Relaxed point defects in DyGaO3 (Pnma)

Each is one defect in a periodic cell, named by the atoms that it adds and removes. Nearby atoms may have rearranged, and its site needn't be the most stable one. Unless it was free, the lattice is the bulk crystal's, which may come from another functional.

Sn in place of one Ga atom (Dy16Ga15O48Sn, charge -1), loosely relaxed in r2SCAN:
80
Lattice="0 0 10.4876 -5.5326 -7.5368 5.2438 5.5326 -7.5368 5.2438" pbc="T T T"
Dy -0.411 -1.857 2.711
O 1.071 -3.338 3.654
O -1.667 -3.38 4.233
O -0.156 -5.654 4.705
Ga 0.035 -7.541 5.267
Dy -2.33 -5.657 5.331
Dy 3.092 -5.638 5.319
Ga 0.009 -3.754 5.251
O 0.186 -1.894 5.845
O -3.503 -7.243 6.274
O 1.713 -7.14 6.292
O 1.667 -4.19 6.278
O -1.102 -4.194 6.844
O -0.951 -7.159 6.915
O -2.549 -9.432 7.324
O 2.92 -9.448 7.342
O 4.382 -7.266 7.272
Dy 0.388 -5.624 7.802
Ga -2.76 -11.287 7.898
Ga 2.76 -11.312 7.88
Ga -2.685 -7.54 7.914
Dy -0.368 -9.4 7.95
Ga 2.705 -7.552 7.984
Dy -0.413 -1.905 7.985
O -2.959 -5.651 8.436
O 2.531 -5.628 8.491
O 1.125 -10.807 8.875
O -4.448 -7.944 8.903
O 1.064 -7.948 8.941
O 1.079 -3.358 8.877
O -0.456 -12.857 9.442
O -1.72 -10.72 9.458
O -1.674 -7.901 9.514
O -1.688 -3.378 9.463
O 3.764 -7.967 9.657
O -0.181 -5.648 9.952
Ga -0.05 -11.29 10.423
Dy 2.363 -9.483 10.401
Dy -3.165 -9.369 10.4
Sn 0.047 -14.83 10.504
Ga 5.49 -7.571 10.503
Ga -0.002 -7.54 10.523
Ga 0.019 -3.772 10.498
Dy 3.115 -5.672 10.618
Dy -2.367 -5.645 10.572
O 0.183 -9.431 11.075
O 0.206 -1.93 11.065
O 1.643 -11.787 11.471
O -3.826 -7.145 11.463
O 1.681 -4.184 11.526
O 1.635 -7.106 11.557
O -1.116 -11.814 12.03
O -1.088 -7.112 12.105
O 4.431 -7.132 12.128
O -1.112 -4.19 12.087
O 2.919 -9.458 12.533
O -2.524 -9.443 12.52
Dy 0.363 -13.222 13.044
Dy 0.363 -5.628 13.025
Ga -2.759 -11.307 13.104
Ga 2.737 -11.323 13.094
Ga -2.752 -7.551 13.093
Ga 2.731 -7.549 13.109
Dy -0.365 -9.405 13.217
O -2.98 -5.658 13.675
O 2.514 -5.635 13.672
O -4.376 -8.034 14.041
O 1.065 -10.916 14.105
O 1.077 -7.957 14.149
O -1.664 -10.875 14.674
O 3.766 -8.026 14.66
O -1.641 -7.947 14.702
O -0.206 -13.199 15.221
Ga -0.025 -11.292 15.697
Dy 2.391 -9.455 15.675
Dy -3.114 -9.413 15.67
O 0.195 -9.436 16.277
O 1.689 -11.701 16.714
O -1.117 -11.689 17.284
Dy 0.394 -13.144 18.056

Sn in place of one Ga atom (Dy16Ga15O48Sn, atomic moments summing to 0.9 μB), relaxed in r2SCAN:
80
Lattice="0 0 10.4876 -5.5326 -7.5368 5.2438 5.5326 -7.5368 5.2438" pbc="T T T"
Dy -0.385 -1.904 2.797
O 1.092 -3.368 3.642
O -1.675 -3.367 4.229
O -0.178 -5.652 4.677
Ga 0.017 -3.781 5.236
Ga 0.001 -0.001 5.243
Dy -2.36 -5.62 5.329
Dy 3.084 -5.602 5.336
O 0.193 -1.891 5.769
O -3.757 -7.065 6.309
O 1.674 -7.116 6.259
O 1.666 -4.169 6.274
O -1.074 -4.169 6.845
O -1.058 -7.119 6.853
O 4.384 -7.039 6.952
O -2.563 -9.415 7.302
O 2.979 -9.416 7.298
Dy 0.371 -5.651 7.783
Ga -2.735 -7.522 7.883
Ga 2.74 -7.531 7.884
Ga -2.765 -3.769 7.865
Ga 2.767 -3.769 7.865
Dy -0.388 -1.938 7.902
Dy -0.377 -9.413 7.963
O -2.942 -5.631 8.452
O 2.541 -5.636 8.453
O 1.107 -10.859 8.875
O -4.448 -7.932 8.874
O 1.082 -7.944 8.886
O 1.089 -3.353 8.893
O -1.701 -10.851 9.461
O 3.84 -7.951 9.497
O -1.67 -7.939 9.469
O -1.67 -3.354 9.469
O -0.262 -13.079 9.81
O -0.19 -5.66 9.934
Dy -3.135 -9.397 10.387
Dy 2.382 -9.431 10.381
Ga -0.011 -11.279 10.473
Ga 0.001 -7.538 10.487
Ga 0.014 -3.797 10.5
Sn 0.001 -0.001 10.486
Dy 3.136 -5.679 10.587
Dy -2.38 -5.644 10.593
O 0.192 -9.415 11.039
O 0.263 -1.996 11.162
O 1.673 -11.722 11.504
O -3.838 -7.125 11.476
O 1.671 -7.136 11.504
O 1.703 -4.224 11.512
O -1.087 -11.722 12.08
O -1.081 -7.131 12.087
O 4.45 -7.143 12.099
O -1.104 -4.216 12.098
O -2.539 -9.439 12.52
O 2.945 -9.444 12.52
Dy 0.38 -5.662 13.01
Dy 0.39 -13.137 13.071
Ga 2.737 -7.554 13.09
Ga -2.739 -7.544 13.089
Ga -2.765 -3.77 13.108
Ga 2.768 -3.769 13.109
Dy -0.368 -9.424 13.19
O -2.976 -5.66 13.675
O 2.566 -5.66 13.672
O -4.382 -8.036 14.02
O 1.076 -10.906 14.128
O 1.06 -7.956 14.121
O -1.664 -10.906 14.699
O -1.672 -7.959 14.714
O 3.76 -8.011 14.663
O -0.192 -13.184 15.203
Dy -3.082 -9.472 15.638
Dy 2.361 -9.456 15.644
Ga -0.015 -11.294 15.736
Ga 0.001 -7.538 15.73
O 0.179 -9.424 16.296
O 1.677 -11.709 16.743
O -1.09 -11.707 17.331
Dy 0.388 -13.171 18.176

Sn in place of one Ga atom (Dy40Ga39O120Sn, charge +1), relaxed in r2SCAN:
200
Lattice="5.5326 7.5368 -10.4876 5.5326 -7.5368 -10.4876 -11.0652 7.5368 -5.2438" pbc="T T T"
O 2.966 5.657 -24.152
Dy -0.382 5.616 -23.416
O 1.098 4.166 -22.564
O 1.083 7.132 -22.584
O 3.856 4.184 -21.998
O -1.679 7.119 -21.994
Dy 2.403 5.651 -21.062
Ga 0.011 3.751 -20.957
Ga 5.517 3.78 -20.977
Ga 0.003 7.537 -20.965
Dy 8.593 1.956 -20.883
Dy -2.401 9.415 -20.873
O 0.193 5.646 -20.43
O 7.209 0.426 -19.955
O 1.678 7.944 -19.955
O 1.681 3.35 -19.948
O 7.19 3.381 -19.939
O -1.09 3.348 -19.367
O 4.439 3.357 -19.377
O -1.089 7.94 -19.37
O 9.954 0.478 -19.34
O -2.571 5.646 -18.909
O 2.961 5.652 -18.909
Dy 0.38 1.88 -18.446
Dy 5.892 1.887 -18.446
Ga 2.77 3.766 -18.351
Ga -2.764 7.531 -18.351
Dy 0.369 9.416 -18.45
Ga -2.762 11.297 -18.366
Ga 8.274 0 -18.342
Ga -2.762 3.766 -18.346
Dy -0.372 5.651 -18.264
O -2.978 1.873 -17.779
O 2.578 1.882 -17.791
O 8.097 1.889 -17.786
O -2.958 9.416 -17.798
O 1.089 -0.413 -17.332
O 6.617 -0.416 -17.334
O -4.45 4.184 -17.339
O 1.09 4.181 -17.335
O 6.623 4.183 -17.335
O -4.445 7.126 -17.335
O 1.09 7.12 -17.337
O -4.436 11.712 -17.32
O 3.854 -0.415 -16.753
O 3.858 4.177 -16.752
O -1.68 4.169 -16.743
O -1.676 7.119 -16.75
O -0.182 1.884 -16.292
O 5.336 1.881 -16.29
O -0.186 9.413 -16.29
Dy 2.39 -1.879 -15.829
Dy 7.923 -1.887 -15.815
Dy -3.14 5.654 -15.828
Dy 2.394 5.651 -15.843
Ga 0.001 -0.002 -15.73
Ga 5.527 -0.001 -15.734
Ga 0.014 3.772 -15.731
Ga 5.537 3.758 -15.748
Ga 0.004 7.53 -15.735
Ga -5.525 11.283 -15.727
Dy -2.359 1.921 -15.633
Dy 3.134 1.881 -15.635
Dy -2.389 9.404 -15.639
O 0.181 -1.888 -15.174
O 5.723 -1.882 -15.172
O -5.341 5.658 -15.172
O 0.197 5.65 -15.173
O 5.729 5.65 -15.201
O -5.289 13.152 -15.099
O 7.21 -4.178 -14.715
O 1.673 0.412 -14.711
O 7.208 0.404 -14.711
O -3.831 0.462 -14.697
O -3.864 3.356 -14.714
O 1.681 3.352 -14.711
O 7.205 3.353 -14.71
O -3.853 7.943 -14.709
O 1.678 7.948 -14.718
O -3.839 10.884 -14.714
O -1.095 0.421 -14.129
O 4.442 0.414 -14.132
O -1.085 3.358 -14.13
O 4.458 3.373 -14.122
O -1.086 7.942 -14.131
O -1.09 10.892 -14.135
O 2.953 -1.88 -13.673
O 2.958 5.645 -13.682
O -2.574 5.65 -13.67
Dy 0.373 1.881 -13.201
Dy 5.905 1.874 -13.203
Dy -5.154 9.413 -13.205
Dy 0.364 9.419 -13.205
Ga 2.761 -3.762 -13.115
Ga -2.757 0.005 -13.087
Ga 2.763 0.002 -13.113
Dy -5.158 1.953 -13.135
Ga -2.759 3.774 -13.11
Ga 2.758 3.762 -13.11
Dy 5.158 5.583 -13.084
Ga -2.763 7.534 -13.106
Ga 2.757 7.531 -13.132
Ga -2.761 11.298 -13.104
Dy -0.364 -1.882 -13.014
Dy 5.154 -1.877 -13.014
Dy -5.906 5.662 -13.016
Dy -0.373 5.655 -13.018
O -2.959 1.891 -12.538
O 2.574 1.886 -12.549
O -2.953 9.416 -12.546
O 1.09 -3.356 -12.084
O 1.086 -0.406 -12.088
O -4.458 4.163 -12.097
O 1.084 4.178 -12.089
O -4.442 7.122 -12.087
O 1.095 7.115 -12.09
O 3.838 -3.348 -11.505
O -1.678 -0.412 -11.501
O 3.853 -0.407 -11.51
O -7.205 4.183 -11.509
O -1.681 4.185 -11.508
O 3.863 4.179 -11.505
O -7.208 7.132 -11.508
O -1.674 7.124 -11.508
O 3.831 7.073 -11.523
O -7.21 11.714 -11.504
O 5.289 -5.616 -11.12
O -5.729 1.886 -11.018
O -0.197 1.886 -11.046
O 5.341 1.878 -11.047
O -5.723 9.418 -11.047
O -0.181 9.424 -11.045
Dy 2.389 -1.867 -10.58
Dy 2.359 5.616 -10.586
Dy -3.134 5.655 -10.584
Ga 5.525 -3.747 -10.492
Ga -0.004 0.006 -10.484
Ga 5.533 0 -10.488
Ga -5.538 3.779 -10.471
Ga -0.014 3.765 -10.488
Ga -5.527 7.537 -10.485
Ga -0.001 7.538 -10.489
Dy -2.395 1.885 -10.376
Dy 3.141 1.883 -10.391
Dy -7.923 9.423 -10.404
Dy -2.39 9.416 -10.39
O 0.186 -1.877 -9.929
O -5.336 5.655 -9.929
O 0.182 5.653 -9.927
O 1.676 0.418 -9.469
O -3.858 3.359 -9.467
O 1.68 3.367 -9.476
O -3.854 7.952 -9.466
O 4.436 -4.175 -8.899
O -1.09 0.417 -8.882
O 4.444 0.41 -8.884
O -6.623 3.353 -8.884
O -1.09 3.355 -8.884
O 4.45 3.352 -8.88
O -1.089 7.949 -8.887
O -6.617 7.952 -8.885
O 2.958 -1.879 -8.421
O -8.097 5.648 -8.433
O -2.578 5.654 -8.429
O 2.978 5.663 -8.441
Dy 0.371 1.885 -7.955
Ga 2.762 -3.76 -7.853
Ga -2.766 0 -7.866
Ga 2.764 0.005 -7.868
Ga -2.77 3.77 -7.868
Ga 2.762 3.77 -7.873
Ga -8.275 7.536 -7.877
Ga -2.766 7.536 -7.866
Dy -0.369 -1.879 -7.769
Dy -5.892 5.649 -7.773
Dy -0.38 5.656 -7.773
O -2.961 1.885 -7.31
O 2.571 1.89 -7.31
O 1.09 4.189 -6.852
O -9.954 7.058 -6.879
O 1.088 -0.403 -6.849
O -4.439 4.179 -6.842
O -1.678 -0.408 -6.264
O -7.19 4.155 -6.28
O -1.681 4.186 -6.271
O -7.209 7.11 -6.264
O -0.193 1.89 -5.789
Dy 2.401 -1.878 -5.346
Ga -0.004 0 -5.254
Ga -0.011 3.786 -5.262
Dy -8.593 5.58 -5.336
Dy -2.403 1.885 -5.157
Ga -5.518 3.756 -5.242
O 1.679 0.418 -4.225
O -3.856 3.353 -4.221
O -1.098 3.37 -3.655
O -1.084 0.404 -3.636
Dy 0.382 1.919 -2.803
O -2.966 1.879 -2.067
Sn 0 0 0

Sn in place of one Ga atom (Dy16Ga15O48Sn, charge +1), loosely relaxed in HSE06:
80
Lattice="0 0 10.4876 -5.5326 -7.5368 5.2438 5.5326 -7.5368 5.2438" pbc="T T T"
Dy -0.381 -1.916 2.799
O 1.099 -3.366 3.651
O -1.684 -3.365 4.226
O -0.186 -5.655 4.669
Ga 0.013 -3.783 5.236
Ga 0.001 -0.001 5.242
Dy -2.363 -5.622 5.333
Dy 3.071 -5.584 5.335
O 0.199 -1.888 5.762
O -3.836 -7.066 6.276
O 1.679 -7.104 6.267
O 1.661 -4.17 6.288
O -1.092 -7.098 6.834
O -1.072 -4.174 6.844
O 4.425 -7.05 6.867
O -2.565 -9.41 7.301
O 2.989 -9.413 7.291
Dy 0.374 -5.66 7.788
Ga -2.757 -7.525 7.875
Ga 2.746 -7.539 7.87
Ga -2.765 -3.769 7.864
Ga 2.767 -3.769 7.865
Dy -0.379 -1.952 7.886
Dy -0.384 -9.416 7.969
O 2.564 -5.65 8.434
O -2.963 -5.643 8.439
O 1.089 -10.878 8.882
O 1.082 -7.956 8.885
O -4.45 -7.939 8.877
O 1.091 -3.349 8.907
O -1.69 -10.879 9.465
O 3.851 -7.959 9.46
O -1.677 -7.947 9.463
O -1.672 -3.35 9.465
O -0.246 -13.16 9.845
O -0.197 -5.658 9.929
Dy -3.131 -9.404 10.39
Dy 2.38 -9.421 10.389
Ga -0.002 -11.291 10.48
Ga 0.001 -7.538 10.487
Ga 0.004 -3.784 10.493
Sn 0.002 -0.002 10.486
Dy -2.378 -5.653 10.584
Dy 3.133 -5.671 10.582
O 0.199 -9.418 11.044
O 0.248 -1.916 11.127
O 1.673 -11.728 11.508
O -3.848 -7.117 11.511
O 1.68 -7.128 11.51
O 1.692 -4.197 11.509
O -1.089 -11.726 12.066
O -1.079 -7.119 12.088
O 4.451 -7.135 12.094
O -1.085 -4.198 12.093
O -2.561 -9.424 12.538
O 2.964 -9.433 12.533
Dy 0.388 -5.661 13.004
Dy 0.38 -13.124 13.087
Ga 2.759 -7.55 13.098
Ga -2.744 -7.536 13.102
Ga -2.766 -3.77 13.108
Ga 2.768 -3.769 13.109
Dy -0.372 -9.416 13.186
O -2.986 -5.663 13.683
O 2.569 -5.666 13.673
O 1.074 -10.903 14.128
O -4.425 -8.022 14.103
O 1.094 -7.978 14.138
O -1.66 -10.904 14.687
O -1.677 -7.97 14.706
O 3.84 -8.012 14.695
O -0.198 -13.187 15.21
Dy -3.071 -9.489 15.64
Dy 2.364 -9.455 15.641
Ga -0.01 -11.293 15.737
Ga 0.002 -7.538 15.73
O 0.188 -9.421 16.304
O 1.686 -11.711 16.745
O -1.098 -11.71 17.322
Dy 0.385 -13.159 18.172

Sn in place of one Ga atom (Dy16Ga15O48Sn, atomic moments summing to 1 μB), relaxed in HSE06:
80
Lattice="0 0 10.4876 -5.5326 -7.5368 5.2438 5.5326 -7.5368 5.2438" pbc="T T T"
Dy -0.385 -1.903 2.796
O 1.09 -3.36 3.647
O -1.676 -3.36 4.224
O -0.188 -5.65 4.671
Ga 0.016 -3.78 5.238
Ga 0.001 -0.001 5.242
Dy -2.358 -5.62 5.33
Dy 3.09 -5.604 5.339
O 0.201 -1.891 5.78
O -3.746 -7.054 6.324
O 1.676 -7.109 6.264
O 1.668 -4.179 6.278
O -1.072 -4.175 6.843
O -1.05 -7.114 6.852
O 4.378 -7.026 6.965
O -2.554 -9.416 7.293
O 2.987 -9.416 7.291
Dy 0.376 -5.65 7.78
Ga -2.733 -7.519 7.884
Ga 2.743 -7.528 7.886
Ga -2.765 -3.769 7.864
Ga 2.767 -3.769 7.865
Dy -0.391 -1.94 7.905
Dy -0.379 -9.411 7.961
O -2.95 -5.628 8.465
O 2.532 -5.633 8.465
O 1.109 -10.844 8.879
O -4.449 -7.942 8.882
O 1.083 -7.949 8.89
O 1.088 -3.352 8.896
O -1.702 -10.836 9.454
O 3.838 -7.957 9.499
O -1.67 -7.944 9.464
O -1.672 -3.349 9.466
O -0.273 -13.062 9.799
O -0.197 -5.661 9.926
Dy -3.138 -9.396 10.383
Dy 2.379 -9.432 10.377
Ga -0.013 -11.275 10.471
Ga 0.001 -7.538 10.486
Ga 0.015 -3.8 10.502
Sn 0.001 -0.001 10.486
Dy 3.14 -5.68 10.59
Dy -2.378 -5.643 10.596
O 0.199 -9.415 11.047
O 0.274 -2.013 11.173
O 1.674 -11.727 11.507
O -3.836 -7.118 11.474
O 1.672 -7.131 11.509
O 1.704 -4.239 11.519
O -1.085 -11.724 12.077
O -1.081 -7.126 12.083
O 4.451 -7.134 12.091
O -1.107 -4.231 12.094
O -2.53 -9.442 12.508
O 2.952 -9.448 12.508
Dy 0.382 -5.664 13.012
Dy 0.393 -13.136 13.068
Ga 2.735 -7.557 13.089
Ga -2.741 -7.547 13.087
Ga -2.765 -3.769 13.108
Ga 2.767 -3.769 13.108
Dy -0.374 -9.425 13.193
O -2.985 -5.66 13.682
O 2.556 -5.659 13.681
O -4.376 -8.049 14.007
O 1.074 -10.9 14.13
O 1.052 -7.961 14.121
O 3.748 -8.022 14.649
O -1.666 -10.896 14.695
O -1.674 -7.966 14.709
O -0.199 -13.184 15.193
Dy -3.089 -9.471 15.634
Dy 2.36 -9.456 15.642
Ga -0.014 -11.295 15.734
Ga 0.001 -7.538 15.73
O 0.19 -9.426 16.302
O 1.678 -11.716 16.748
O -1.088 -11.716 17.325
Dy 0.388 -13.172 18.177

Sn in place of one Ga atom (Dy16Ga15O48Sn, charge -1), relaxed in HSE06:
80
Lattice="0 0 10.4876 -5.5326 -7.5368 5.2438 5.5326 -7.5368 5.2438" pbc="T T T"
Dy -0.415 -1.85 2.714
O 1.072 -3.327 3.655
O -1.668 -3.37 4.232
O -0.166 -5.651 4.691
Ga 0.011 -3.752 5.245
Ga 0.037 -7.537 5.264
Dy -2.329 -5.651 5.332
Dy 3.1 -5.639 5.318
O 0.197 -1.896 5.855
O -3.51 -7.243 6.265
O 1.72 -7.133 6.285
O 1.67 -4.2 6.277
O -1.097 -4.202 6.838
O -0.946 -7.155 6.906
O 2.932 -9.451 7.329
O -2.536 -9.434 7.311
O 4.395 -7.26 7.285
Dy 0.392 -5.625 7.795
Ga -2.76 -11.286 7.897
Ga 2.759 -11.308 7.882
Ga -2.69 -7.536 7.903
Dy -0.365 -9.395 7.952
Ga 2.715 -7.545 7.977
Dy -0.415 -1.912 7.985
O -2.975 -5.651 8.447
O 2.522 -5.621 8.505
O 1.126 -10.796 8.883
O -4.451 -7.951 8.907
O 1.075 -7.948 8.938
O 1.076 -3.349 8.881
O -0.453 -12.866 9.464
O -1.721 -10.718 9.454
O -1.675 -7.9 9.497
O -1.69 -3.374 9.461
O 3.764 -7.975 9.663
O -0.192 -5.644 9.941
Ga -0.052 -11.295 10.424
Dy 2.361 -9.484 10.403
Dy -3.165 -9.359 10.394
Sn 0.041 -14.854 10.499
Ga 5.487 -7.576 10.502
Ga 0 -7.539 10.52
Ga 0.02 -3.77 10.501
Dy 3.118 -5.677 10.625
Dy -2.368 -5.644 10.578
O 0.186 -9.434 11.079
O 0.22 -1.929 11.075
O 1.644 -11.798 11.477
O -3.827 -7.139 11.469
O 1.683 -4.192 11.527
O 1.635 -7.101 11.564
O -1.117 -11.827 12.03
O -1.094 -7.107 12.098
O 4.435 -7.13 12.128
O -1.11 -4.195 12.085
O 2.93 -9.466 12.527
O -2.521 -9.44 12.513
Dy 0.363 -5.625 13.017
Dy 0.356 -13.222 13.051
Ga -2.763 -11.304 13.103
Ga 2.738 -11.329 13.095
Ga 2.732 -7.553 13.111
Ga -2.76 -7.546 13.098
Dy -0.37 -9.402 13.22
O -2.993 -5.651 13.687
O 2.508 -5.634 13.683
O 1.061 -10.913 14.107
O -4.384 -8.036 14.054
O 1.075 -7.963 14.15
O -1.665 -10.866 14.668
O -1.644 -7.952 14.696
O 3.769 -8.034 14.654
O -0.215 -13.2 15.216
Ga -0.029 -11.288 15.696
Dy 2.389 -9.458 15.669
Dy -3.111 -9.413 15.666
O 0.204 -9.434 16.285
O 1.687 -11.709 16.718
O -1.115 -11.697 17.28
Dy 0.389 -13.144 18.062

One O vacancy (Dy16Ga16O47, charge +2), loosely relaxed in r2SCAN:
79
Lattice="0 0 10.4876 -5.5326 -7.5368 5.2438 5.5326 -7.5368 5.2438" pbc="T T T"
Ga 2.742 -3.775 2.634
Dy -0.366 -1.889 2.739
O 1.086 -3.364 3.63
O -1.681 -3.402 4.244
O -0.164 -5.694 4.652
Ga 0.033 -3.794 5.222
Dy -2.373 -5.679 5.282
Dy 3.122 -5.647 5.306
O 0.191 -1.885 5.761
O 1.7 -7.151 6.259
O -3.841 -7.146 6.253
O 1.701 -4.191 6.266
O 4.413 -7.164 6.819
O -1.077 -7.142 6.836
O -1.01 -4.242 6.805
O -2.563 -9.432 7.314
O 2.957 -9.414 7.423
Dy 0.419 -5.69 7.763
Ga -2.563 -3.832 7.752
Ga 2.754 -11.312 7.87
Ga -2.753 -7.53 7.853
Ga 2.777 -7.505 7.896
Dy -0.337 -1.844 7.918
Dy -0.379 -9.404 8.004
O -3.015 -5.584 8.437
O 2.602 -5.627 8.444
O 1.082 -10.916 8.89
O -4.45 -7.913 8.863
O 1.086 -7.909 8.879
O 1.105 -3.321 8.892
O -1.752 -3.342 9.434
O -1.69 -10.909 9.483
O -1.692 -7.918 9.461
O 3.865 -7.897 9.482
O -0.213 -5.633 9.918
O -0.184 -13.184 9.995
Dy -3.148 -9.415 10.373
Dy 2.403 -9.412 10.358
Ga -0.004 -11.294 10.506
Ga -0.003 -7.511 10.467
Ga 0.003 -3.763 10.466
Ga -0.007 -0.017 10.479
Dy 3.119 -5.7 10.611
Dy -2.417 -5.636 10.574
O 0.19 -9.408 10.986
O 0.152 -1.89 11.047
O -3.876 -7.098 11.503
O 1.656 -7.144 11.527
O 1.679 -4.183 11.494
O 1.657 -11.719 11.607
O -1.075 -7.173 12.11
O 4.443 -7.136 12.075
O -1.119 -4.171 12.058
O -1.033 -11.653 12.153
O 2.952 -9.476 12.528
O -2.626 -9.401 12.538
Dy 0.344 -13.281 12.946
Dy 0.357 -5.624 12.982
Ga -2.752 -11.299 13.115
Dy -0.474 -9.317 13.092
Ga 2.741 -7.584 13.117
Ga -2.805 -7.522 13.098
O -2.974 -5.644 13.624
O 2.537 -5.689 13.665
O -4.459 -7.916 14.126
O 1.122 -8.133 14.162
O -1.563 -10.789 14.68
O -1.7 -7.922 14.704
O 3.876 -7.94 14.679
O -0.174 -13.089 15.127
Ga 0.014 -15.042 15.72
Dy -3.147 -9.403 15.65
Ga 0.008 -7.574 15.71
Dy 2.506 -9.339 15.782
Ga -0.118 -11.304 15.9
O 0.251 -9.463 16.292
O 1.667 -11.652 16.665
O -1.134 -11.772 17.395
Dy 0.345 -13.223 18.326

One O vacancy (Dy16Ga16O47, charge -2), loosely relaxed in r2SCAN:
79
Lattice="0 0 10.4876 -5.5326 -7.5368 5.2438 5.5326 -7.5368 5.2438" pbc="T T T"
Dy -0.369 -1.892 2.713
O 1.104 -3.353 3.658
O -1.65 -3.358 4.213
O -0.159 -5.669 4.666
Ga 0.018 -7.524 5.265
Dy 3.149 -5.65 5.336
Ga 0.017 -3.767 5.252
Dy -2.351 -5.636 5.419
O 0.228 -1.871 5.817
O -3.866 -7.135 6.243
O 1.716 -4.159 6.247
O 1.695 -7.055 6.271
O 4.444 -7.131 6.813
O -1.046 -4.155 6.815
O -1.12 -7.059 6.863
O -2.584 -9.414 7.328
O 2.972 -9.42 7.332
Dy 0.344 -5.612 7.794
Ga -2.771 -7.546 7.872
Ga 2.754 -7.53 7.855
Ga 2.726 -3.766 7.855
Dy -0.389 -9.418 8.018
Dy -0.419 -1.965 7.969
O -2.99 -5.706 8.407
O 2.564 -5.671 8.413
O 1.073 -10.908 8.839
O -4.447 -7.984 8.887
O 1.091 -7.951 8.904
O 1.024 -3.416 8.861
O 3.862 -7.97 9.444
O -1.691 -10.92 9.499
O -1.671 -7.956 9.485
O -1.655 -3.366 9.536
O -0.23 -13.215 9.865
O -0.193 -5.667 9.948
Dy 2.384 -9.435 10.304
Dy -3.134 -9.411 10.405
Ga -0.006 -0.009 10.434
Ga 0.007 -11.329 10.466
Ga 5.52 -7.551 10.504
Ga 0.008 -7.546 10.53
Dy -2.39 -5.639 10.516
Ga -0.012 -3.763 10.505
Dy 3.17 -5.594 10.566
O 0.21 -9.429 11.057
O 0.202 -1.876 11.059
O 1.669 -11.752 11.335
O -3.836 -7.111 11.511
O 1.663 -7.059 11.518
O 1.668 -4.165 11.531
O -1.038 -11.722 12.132
O -1.098 -7.089 12.091
O 4.453 -7.029 12.077
O -1.038 -4.164 12.141
O 3.086 -9.292 12.348
O -2.536 -9.423 12.531
Dy 0.387 -13.263 13.005
Dy 0.381 -5.662 13.002
Ga 2.379 -11.064 13.149
Ga -2.737 -7.541 13.123
Ga 2.786 -7.534 13.077
Ga -2.724 -3.811 13.128
Dy -0.362 -9.547 13.272
O -2.942 -5.682 13.741
O 2.564 -5.662 13.685
O -4.428 -8.013 14.118
O 1.117 -8.044 14.141
O -1.906 -10.951 14.727
O -1.638 -8.01 14.722
O 3.847 -8.001 14.69
O -0.194 -13.256 15.143
Ga 0.054 -11.222 15.579
Dy 2.359 -9.469 15.677
Dy -3.162 -9.413 15.653
O 0.241 -9.239 16.508
O 1.766 -11.747 16.801
O -1.083 -11.677 17.313
Dy 0.412 -13.136 18.196
Ga -2.75 -11.313 18.357

One O vacancy (Dy16Ga16O47, charge -1, atomic moments summing to 0.9 μB), loosely relaxed in r2SCAN:
79
Lattice="0 0 10.4876 -5.5326 -7.5368 5.2438 5.5326 -7.5368 5.2438" pbc="T T T"
Dy -0.374 -1.889 2.702
O 1.083 -3.365 3.639
O -1.676 -3.355 4.215
O -0.181 -5.65 4.674
Ga 0.014 -3.767 5.241
Dy -2.38 -5.651 5.348
Dy 3.146 -5.648 5.337
O 0.184 -1.891 5.833
O -3.872 -7.119 6.186
O 1.703 -7.123 6.259
O 1.702 -4.178 6.258
O -1.031 -7.129 6.835
O 4.465 -7.11 6.849
O -1.035 -4.176 6.833
O 2.974 -9.419 7.281
O -2.591 -9.391 7.351
Dy 0.41 -5.649 7.761
Ga -2.763 -11.295 7.862
Ga 2.779 -7.546 7.866
Ga -2.767 -3.92 7.948
Dy -0.399 -9.37 7.972
Ga -2.757 -7.35 7.966
Dy -0.394 -1.922 7.975
O 2.591 -5.648 8.421
O 1.075 -10.874 8.847
O -4.511 -8.015 8.935
O 1.102 -7.937 8.885
O 1.099 -3.36 8.886
O -1.682 -10.894 9.467
O -1.616 -8.003 9.531
O 3.827 -7.956 9.481
O -1.621 -3.302 9.531
O -0.225 -13.186 9.886
O -0.208 -5.65 9.906
Dy 2.403 -9.458 10.437
Dy -3.154 -9.413 10.364
Ga -0.003 -11.303 10.458
Ga 0.019 -7.536 10.5
Ga 5.514 -7.55 10.492
Dy -2.406 -5.639 10.508
Ga 0.019 -3.763 10.499
Dy 3.146 -5.651 10.571
O 0.221 -9.423 11.057
O 0.222 -1.875 11.054
O 1.657 -11.719 11.426
O -3.849 -7.1 11.491
O 1.681 -7.116 11.515
O 1.678 -4.187 11.513
O -1.071 -11.721 12.093
O -1.085 -7.099 12.09
O 4.433 -7.113 12.076
O -1.083 -4.196 12.093
O -2.561 -9.413 12.52
O 2.944 -9.455 12.59
Dy 0.424 -13.182 12.99
Dy 0.38 -5.649 13.02
Ga -2.761 -11.285 13.11
Ga -2.769 -7.532 13.093
Ga 2.77 -7.543 13.108
Dy -0.378 -9.41 13.191
O 2.577 -5.651 13.672
O -2.967 -5.647 13.681
O -4.457 -7.953 14.089
O 1.086 -7.937 14.126
O 1.019 -10.824 14.175
O -1.709 -10.876 14.724
O -1.678 -7.94 14.7
O 3.853 -7.948 14.708
O -0.176 -13.185 15.147
Dy 2.381 -9.425 15.614
Ga -0.023 -11.285 15.735
Dy -3.125 -9.371 15.691
Ga 0.014 -7.53 15.725
O 0.182 -9.406 16.317
O 1.684 -11.723 16.737
O -1.1 -11.727 17.318
Dy 0.383 -13.187 18.241
Ga 2.764 -11.301 18.342
Ga -0.002 -15.066 20.948
